Relaxed surfaces of Cs2BeGeTe4 (C2/c)

Miller indices refer to the conventional cell with roughly a = 11.6 Å, b = 11.6 Å, c = 17.6 Å, beta = 99.5°. A slab's termination, or an adsorbate's site, needn't be the most stable one. Unless it was free, the lattice is the bulk crystal's, which may come from another functional.

A (001) slab (4 Be, 8 Cs, 4 Ge and 16 Te atoms), relaxed in r2SCAN+rVV10:
32
Lattice="8.2087 0 0 0.0653 8.2084 0 0 0 31.0335" pbc="T T F"
Te 6.294 3.093 8.133
Te 2.028 3.244 8.242
Cs 2.131 7.442 8.601
Cs 6.3 7.215 8.713
Ge 4.203 3.013 9.661
Be 8.221 2.975 9.784
Te 0.076 1.007 11.131
Te 0.193 5.078 11.051
Te 4.102 5.197 11.138
Te 4.171 0.951 11.204
Be 6.292 1.074 12.417
Ge 6.317 5.105 12.549
Cs 2.089 3.029 13.718
Cs 1.927 7.208 13.724
Te 6.092 7.276 13.981
Te 6.207 3.007 14.073
Te 2.067 5.202 16.96
Te 2.182 0.932 17.052
Cs 6.347 1 17.31
Cs 6.185 5.18 17.316
Ge 1.957 3.104 18.485
Be 1.982 7.134 18.617
Te 4.103 7.257 19.829
Te 4.172 3.012 19.896
Te 8.198 7.202 19.902
Te 8.081 3.13 19.982
Be 0.053 5.233 21.25
Ge 4.071 5.196 21.373
Cs 1.974 0.993 22.32
Cs 6.143 0.766 22.433
Te 6.246 4.964 22.791
Te 1.98 5.116 22.9

A (11-2) slab (8 Be, 16 Cs, 8 Ge and 32 Te atoms), relaxed in r2SCAN+rVV10:
64
Lattice="8.2087 0 0 -2.0423 22.6003 0 0 0 29.9112" pbc="T T F"
Te 5.183 12.036 8.615
Be 5.293 9.631 8.745
Cs 1.031 11.586 8.713
Te 7.26 8.405 8.829
Te 3.184 8.458 8.824
Cs 5.215 5.24 9.445
Cs 1.067 5.348 9.472
Te 7.323 2.696 11.199
Be 7.223 8.753 11.247
Ge 5.319 12.252 11.197
Cs 5.386 18.51 11.186
Te 3.038 2.831 11.26
Te 3.14 21.769 11.341
Ge 3.186 8.698 11.413
Te -1.052 21.875 11.366
Te 1.248 18.348 11.629
Te 5.077 14.699 11.942
Te -0.793 11.05 12.061
Te 3.095 11.202 12.147
Cs 0.917 14.641 12.126
Ge 5.153 1.622 12.187
Be 1.093 1.516 12.297
Ge 0.985 20.751 12.439
Te 5.295 7.605 12.47
Te 1.009 7.715 12.469
Cs 7.288 4.911 14.429
Be 5.356 14.761 14.486
Cs 3.1 4.983 14.571
Cs 5.196 21.051 14.596
Te 1.046 1.803 14.669
Te 5.173 1.799 14.76
Te 5.265 17.21 14.861
Te 1.098 20.929 15.05
Te -0.85 13.736 15.243
Te 3.232 13.74 15.151
Cs 5.305 10.556 15.34
Cs 1.167 17.088 15.315
Be 3.048 0.778 15.425
Cs 1.116 10.628 15.482
Te 7.396 7.824 17.442
Te 3.11 7.934 17.442
Ge 5.377 17.388 17.472
Be -0.897 14.022 17.614
Ge 3.252 13.917 17.725
Cs 7.488 0.898 17.785
Te 5.31 4.337 17.764
Te 0.989 4.489 17.85
Te 3.328 0.84 17.969
Te 5.114 19.791 18.283
Ge 5.219 6.841 18.498
Te -0.794 16.264 18.545
Te 3.223 16.37 18.57
Ge 3.086 3.287 18.714
Be 1.182 6.786 18.664
Te 5.367 12.708 18.651
Te 1.082 12.843 18.712
Cs 0.977 19.629 18.725
Cs -0.871 10.191 20.439
Cs 3.19 10.299 20.466
Te 1.145 7.134 21.083
Te 5.22 7.081 21.088
Cs 7.374 3.953 21.198
Be 3.112 5.908 21.166
Te 3.222 3.503 21.296

A (10-1) slab (8 Be, 16 Cs, 8 Ge and 32 Te atoms), relaxed in r2SCAN+rVV10:
64
Lattice="11.5625 0 0 0 19.5257 0 0 0 27.0022" pbc="T T F"
Te 1.996 4.896 8.132
Te 3.785 14.659 8.132
Cs 4.658 2.583 9.439
Be 3.119 6.548 9.448
Cs 1.123 12.346 9.439
Be 2.662 16.311 9.448
Cs 8.066 8.544 9.615
Te 2.083 8.737 9.595
Cs 9.278 18.307 9.615
Te 3.698 18.499 9.595
Te 10.505 2.362 9.779
Te 6.839 12.125 9.779
Ge 0.702 4.125 10.222
Ge 5.08 13.888 10.222
Te 5.092 6.182 10.665
Te 0.689 15.944 10.665
Te 10.675 6.073 10.979
Te 6.669 15.836 10.979
Ge 0.708 8.033 11.658
Ge 5.073 17.796 11.658
Cs 7.764 3.9 12.165
Cs 9.579 13.663 12.165
Cs 0.705 0.008 12.258
Te 6.644 0.241 12.31
Te 2.25 3.576 12.257
Cs 5.077 9.771 12.258
Te 10.7 10.004 12.31
Te 3.531 13.339 12.257
Be 3.676 5.595 12.597
Be 2.105 15.358 12.597
Te 8.075 7.513 13.434
Te 9.269 17.276 13.434
Te 2.294 7.379 13.568
Te 3.487 17.142 13.568
Be 9.458 9.297 14.405
Be 7.886 19.06 14.405
Te 9.312 1.554 14.745
Te 4.918 4.888 14.692
Cs 10.858 5.122 14.744
Te 8.031 11.317 14.745
Te 0.863 14.651 14.692
Cs 6.486 14.885 14.744
Cs 3.798 1.23 14.837
Cs 1.983 10.993 14.837
Ge 6.489 6.86 15.345
Ge 10.854 16.623 15.345
Te 4.894 8.819 16.023
Te 0.887 18.582 16.023
Te 10.873 8.711 16.337
Te 6.471 18.474 16.337
Ge 10.861 1.004 16.78
Ge 6.483 10.767 16.78
Te 1.058 2.768 17.223
Te 4.724 12.531 17.223
Te 7.865 6.156 17.407
Cs 2.285 6.349 17.387
Te 9.479 15.919 17.407
Cs 3.497 16.112 17.387
Cs 6.904 2.547 17.563
Be 8.901 8.344 17.555
Cs 10.439 12.31 17.563
Be 8.443 18.107 17.555
Te 9.567 0.233 18.871
Te 7.777 9.996 18.871

A (11-1) slab (8 Be, 16 Cs, 8 Ge and 32 Te atoms), relaxed in r2SCAN+rVV10:
64
Lattice="8.2087 0 0 -2.1076 18.548 0 0 0 31.1868" pbc="T T F"
Cs 5.286 10.138 7.977
Te 1.121 9.836 8.233
Te 3.038 13.146 9.203
Te -1.173 13.223 9.271
Cs 5.151 0.941 9.485
Cs 1.005 1.024 9.561
Ge 0.883 11.796 9.828
Te 7.205 4.11 10.031
Te 3.099 4.163 10.053
Te 5.16 16.497 10.331
Be 5.224 5.247 10.381
Te 0.872 16.592 10.414
Be -1.067 15.004 10.928
Ge 2.99 15.145 10.863
Cs 0.981 7.294 11.024
Te 5.099 7.543 11.129
Cs 5.091 11.393 12.058
Te 0.986 11.025 12.337
Be 7.149 3.555 12.401
Ge 3.121 3.45 12.545
Te 5.225 2.041 13.141
Te 0.942 2.165 13.197
Te -1.113 14.422 13.247
Te 3.001 14.39 13.331
Ge 5.258 6.834 13.63
Be 0.883 13.187 13.577
Te 7.344 5.392 13.995
Te 3.038 5.514 14.138
Cs 5.119 17.421 14.134
Cs 0.928 17.448 14.282
Cs 0.855 8.612 15.221
Te 5.014 8.866 15.197
Te 1.153 12.36 15.99
Cs 5.311 12.614 15.966
Cs 5.238 3.779 16.905
Te 3.128 15.713 17.049
Cs 1.048 3.805 17.052
Te -1.178 15.835 17.192
Be 5.283 8.04 17.61
Ge 0.908 14.393 17.557
Te 3.166 6.836 17.856
Te 7.28 6.805 17.94
Te 7.332 0.513 17.99
Te 3.049 0.637 18.046
Ge 3.045 17.776 18.642
Be -0.983 17.672 18.786
Te 5.18 10.201 18.85
Cs 1.076 9.833 19.129
Te 1.067 13.684 20.058
Cs 5.186 13.933 20.163
Ge 3.176 6.082 20.324
Be 7.233 6.222 20.259
Te 5.294 4.635 20.773
Be 0.943 15.979 20.806
Te 1.006 4.729 20.856
Te 3.067 17.063 21.134
Te -1.039 17.117 21.156
Ge 5.283 9.431 21.358
Cs 7.269 1.654 21.626
Cs 3.123 1.738 21.702
Te -0.87 8.004 21.916
Te 3.128 8.08 21.983
Te 5.045 11.391 22.954
Cs 0.88 11.088 23.21
